Relaxed structures: NiCuF6

Films of NiCuF6 with (11-20) faces were cut to different thicknesses. Each has the bulk's composition, and bare surfaces. The in-plane lattice was held at the bulk's, and all atoms relaxed.

The (11-20) surface of NiCuF6 (R-3), 4.9 Å film, spin-polarized, relaxed in r2SCAN:
16
Lattice="7.0415 -0.0355 0 -0.4262 5.1187 0 0 0 17.3448" pbc="T T F"
F 0.232 3.188 5.911
F 2.887 1.167 6.626
F 4.877 2.631 6.83
Ni 6.751 2.545 7.442
Cu 3.229 2.587 7.511
F 6.574 0.825 7.831
F 1.559 2.627 8.121
F 3.631 4.14 8.369
F 6.292 3.485 8.976
F 1.323 5.034 9.224
F 3.775 1.681 9.514
Cu -0.348 5.073 9.834
Ni 3.172 5.08 9.903
F 5.046 4.993 10.515
F 0.42 1.374 10.719
F 2.649 4.472 11.434

The (11-20) surface of NiCuF6 (R-3), 4.9 Å film, spin-polarized, relaxed in PBEsol:
16
Lattice="7.083 0.0009 0 -0.4021 5.1327 0 0 0 17.3448" pbc="T T F"
F 0.193 3.191 5.856
F 2.958 1.204 6.563
F 4.974 2.648 6.86
Ni 6.823 2.606 7.419
Cu 3.284 2.607 7.508
F 6.688 0.89 7.87
F 1.562 2.681 8.044
F 3.672 4.168 8.384
F 6.349 3.533 8.961
F 1.377 5.019 9.301
F 3.735 1.678 9.474
Cu -0.346 5.093 9.837
Ni 3.198 5.094 9.926
F 5.048 5.053 10.485
F 0.383 1.363 10.781
F 2.746 4.508 11.489

The (11-20) surface of NiCuF6 (R-3), 7.3 Å film, spin-polarized, relaxed in r2SCAN (doubtful):
24
Lattice="7.0415 -0.0355 0 -0.4262 5.1187 0 0 0 19.7768" pbc="T T F"
F 0.238 2.998 5.936
F 2.74 1.252 6.552
F 4.857 2.563 6.835
Ni 6.662 2.496 7.479
Cu 3.16 2.617 7.504
F 1.483 2.709 8.128
F 6.575 0.823 8.219
F 3.581 4.204 8.276
F 6.28 3.484 8.968
F 3.926 1.524 9.14
F 1.776 0.092 9.273
Cu 0 0 9.888
Ni 3.521 -0.018 9.888
F 4.84 4.991 10.504
F 2.689 3.559 10.636
F 0.336 1.599 10.808
F 3.034 0.879 11.501
F 5.133 2.374 11.649
F 0.04 4.26 11.557
Cu 3.455 2.466 12.272
Ni -0.047 2.587 12.298
F 1.759 2.52 12.941
F 3.875 3.832 13.225
F 6.377 2.085 13.841

The (11-20) surface of NiCuF6 (R-3), 7.3 Å film, spin-polarized, relaxed in PBEsol (doubtful):
24
Lattice="7.083 0.0009 0 -0.4021 5.1327 0 0 0 19.7768" pbc="T T F"
F 0.204 2.943 5.825
F 2.91 1.371 6.456
F 4.982 2.697 6.878
Ni 6.797 2.579 7.441
Cu 3.261 2.696 7.504
F 1.531 2.766 8.033
F 6.672 0.924 8.199
F 3.622 4.323 8.31
F 6.38 3.556 8.928
F 3.948 1.568 9.164
F 1.837 0.137 9.29
Cu 0 0 9.888
Ni 3.542 0 9.888
F 4.844 4.997 10.486
F 2.733 3.565 10.613
F 0.301 1.577 10.849
F 3.059 0.811 11.467
F 0.008 4.209 11.578
F 5.15 2.368 11.744
Cu 3.42 2.438 12.273
Ni -0.117 2.554 12.336
F 1.698 2.436 12.899
F 3.771 3.763 13.32
F 6.477 2.191 13.952

The (11-20) surface of NiCuF6 (R-3), 9.7 Å film, spin-polarized, relaxed in r2SCAN (doubtful):
32
Lattice="7.0415 -0.0355 0 -0.4262 5.1187 0 0 0 22.2087" pbc="T T F"
F 0.218 3.113 5.994
F 2.707 1.25 6.514
F 4.84 2.513 6.829
Ni 6.672 2.489 7.509
Cu 3.157 2.584 7.492
F 6.559 0.79 8.186
F 1.498 2.661 8.159
F 3.606 4.117 8.335
F 6.198 3.478 8.962
F 3.885 1.429 9.135
F 1.805 0.003 9.294
Cu 0.019 0.018 9.884
Ni 3.113 5.044 9.947
F 4.85 5.032 10.546
F 0.285 1.673 10.715
F 2.739 3.455 10.745
F 3.023 0.868 11.493
F 0.142 4.206 11.464
F 5.073 2.592 11.663
Cu 3.289 2.524 12.325
Ni 6.809 2.581 12.262
F 1.503 2.539 12.915
F 6.464 1.077 13.074
F 3.725 4.147 13.247
F 6.317 3.508 13.874
F 3.79 1.716 14.023
F 1.384 5 14.05
Ni 3.677 0.017 14.7
Cu -0.276 5.076 14.717
F 5.509 -0.007 15.379
F 0.601 1.291 15.695
F 2.663 4.548 16.215

The (11-20) surface of NiCuF6 (R-3), 9.7 Å film, spin-polarized, relaxed in PBEsol:
32
Lattice="7.083 0.0009 0 -0.4021 5.1327 0 0 0 22.2087" pbc="T T F"
F 0.173 3.234 5.912
F 2.84 1.41 6.415
F 4.954 2.658 6.858
Ni 6.789 2.631 7.463
Cu 3.245 2.695 7.493
F 1.53 2.772 8.067
F 6.669 0.951 8.186
F 3.65 4.274 8.353
F 6.257 3.575 8.939
F 3.881 1.521 9.125
F 1.837 0.062 9.31
Cu 0.002 0.045 9.888
Ni 3.147 5.112 9.924
F 4.855 5.092 10.52
F 2.802 3.516 10.709
F 0.289 1.722 10.775
F 3.052 0.845 11.433
F 0.136 4.183 11.5
F 5.166 2.608 11.689
Cu 3.338 2.522 12.321
Ni 6.875 2.589 12.285
F 1.504 2.504 12.899
F 6.542 1.047 13.083
F 3.765 4.126 13.27
F 6.371 3.426 13.855
F 3.755 1.617 14.023
F 1.408 4.927 14.142
Cu -0.307 5.005 14.716
Ni 3.232 5.07 14.745
F 5.068 5.043 15.351
F 0.5 1.156 15.793
F 2.766 4.465 16.297

The (11-20) surface of NiCuF6 (R-3), 12.2 Å film, spin-polarized, relaxed in r2SCAN (doubtful):
40
Lattice="7.0415 -0.0355 0 -0.4262 5.1187 0 0 0 24.6407" pbc="T T F"
F 0.223 3.093 5.984
F 2.73 1.267 6.535
F 4.848 2.547 6.84
Ni 6.688 2.502 7.514
Cu 3.172 2.607 7.51
F 6.571 0.808 8.182
F 1.509 2.684 8.17
F 3.611 4.148 8.351
F 6.203 3.499 8.956
F 3.902 1.465 9.156
F 1.817 0.026 9.281
Cu 0.036 0.02 9.9
Ni 3.121 5.073 9.959
F 4.848 5.039 10.571
F 2.754 3.473 10.743
F 0.303 1.651 10.761
F 0.103 4.17 11.437
F 2.961 0.892 11.49
F 5.111 2.514 11.703
Cu 3.308 2.542 12.32
Ni -0.213 2.559 12.32
F 1.505 2.569 12.938
F 6.512 0.913 13.204
F 3.655 4.192 13.151
F 3.861 1.61 13.898
F 6.312 3.432 13.88
F 1.767 0.044 14.07
Ni 3.494 0.01 14.682
Cu 6.58 5.063 14.74
F 4.798 5.057 15.36
F 2.713 3.618 15.485
F 0.412 1.585 15.685
F 3.005 0.935 16.29
F 5.106 2.399 16.471
F 0.044 4.275 16.459
Cu 3.444 2.476 17.131
Ni -0.073 2.581 17.126
F 1.767 2.536 17.801
F 3.885 3.816 18.105
F 6.393 1.99 18.657

The (11-20) surface of NiCuF6 (R-3), 12.2 Å film, spin-polarized, relaxed in PBEsol:
40
Lattice="7.083 0.0009 0 -0.4021 5.1327 0 0 0 24.6407" pbc="T T F"
F 0.175 3.243 5.917
F 2.841 1.404 6.385
F 4.961 2.636 6.847
Ni 6.795 2.619 7.462
Cu 3.251 2.676 7.477
F 1.538 2.747 8.062
F 6.674 0.94 8.182
F 3.664 4.238 8.359
F 6.259 3.564 8.936
F 3.871 1.487 9.092
F 1.837 0.021 9.303
Cu 0.003 0.03 9.891
Ni 3.144 5.097 9.922
F 4.851 5.088 10.524
F 2.805 3.498 10.729
F 0.301 1.679 10.808
F 3.041 0.865 11.391
F 0.117 4.139 11.488
F 5.169 2.591 11.718
Ni -0.201 2.566 12.32
Cu 3.34 2.567 12.32
F 1.512 2.542 12.922
F 6.564 0.994 13.153
F 3.64 4.269 13.25
F 6.38 3.455 13.833
F 3.876 1.636 13.912
F 1.83 0.046 14.117
Ni 3.537 0.036 14.718
Cu 6.678 5.104 14.75
F 4.844 5.113 15.337
F 2.81 3.647 15.549
F 0.422 1.57 15.704
F 3.017 0.896 16.282
F 0.007 4.193 16.458
F 5.143 2.386 16.579
Ni -0.114 2.515 17.179
Cu 3.43 2.458 17.164
F 1.72 2.497 17.794
F 3.84 3.73 18.255
F 6.506 1.891 18.723
